Relaxed crystal structures

ScHf4N5 (R-3m), relaxed in PBEsol:
{"group": "R-3m", "cell": {"a": 3.178, "c": 38.891}, "sites": [["Sc", "3a", 0, 0, 0], ["Hf", "6c", 0, 0, 0.2001], ["Hf", "6c", 0, 0, 0.3996], ["N", "3b", 0, 0, 0.5], ["N", "6c", 0, 0, 0.0997], ["N", "6c", 0, 0, 0.2997]]}

Sc7Hf28PN35 (R3), no spin, relaxed in r2SCAN:
{"group": "R3", "cell": {"a": 8.541, "c": 39.589}, "sites": [["Sc", "3a", 0, 0, 0], ["Sc", "9b", 0.2863, 0.8581, -0.0004], ["Sc", "9b", 0.7142, 0.1425, -0.0004], ["P", "3a", 0, 0, 0.0999], ["N", "9b", 0.2892, 0.8559, 0.0987], ["N", "9b", 0.7115, 0.1438, 0.0985], ["Hf", "3a", 0, 0, 0.2001], ["Hf", "9b", 0.2841, 0.8564, 0.2002], ["Hf", "9b", 0.7166, 0.1459, 0.1996], ["N", "3a", 0, 0, 0.2993], ["N", "9b", 0.2856, 0.8559, 0.299], ["N", "9b", 0.7145, 0.1444, 0.2995], ["Hf", "3a", 0, 0, 0.3987], ["Hf", "9b", 0.2884, 0.858, 0.3988], ["Hf", "9b", 0.7166, 0.1345, 0.397], ["N", "3a", 0, 0, 0.4911], ["N", "9b", 0.2786, 0.854, 0.5011], ["N", "9b", 0.7179, 0.1431, 0.5005], ["Hf", "3a", 0, 0, 0.6009], ["Hf", "9b", 0.2856, 0.8576, 0.6008], ["Hf", "9b", 0.7127, 0.1434, 0.6007], ["N", "3a", 0, 0, 0.7001], ["N", "9b", 0.2853, 0.86, 0.6993], ["N", "9b", 0.7186, 0.1468, 0.6994], ["Hf", "3a", 0, 0, 0.7992], ["Hf", "9b", 0.2832, 0.8707, 0.801], ["Hf", "9b", 0.713, 0.1385, 0.7991], ["N", "3a", 0, 0, 0.9008], ["N", "9b", 0.2892, 0.8616, 0.9001], ["N", "9b", 0.7201, 0.108, 0.9028], ["N", "3a", 0, 0, 0.5504]]}
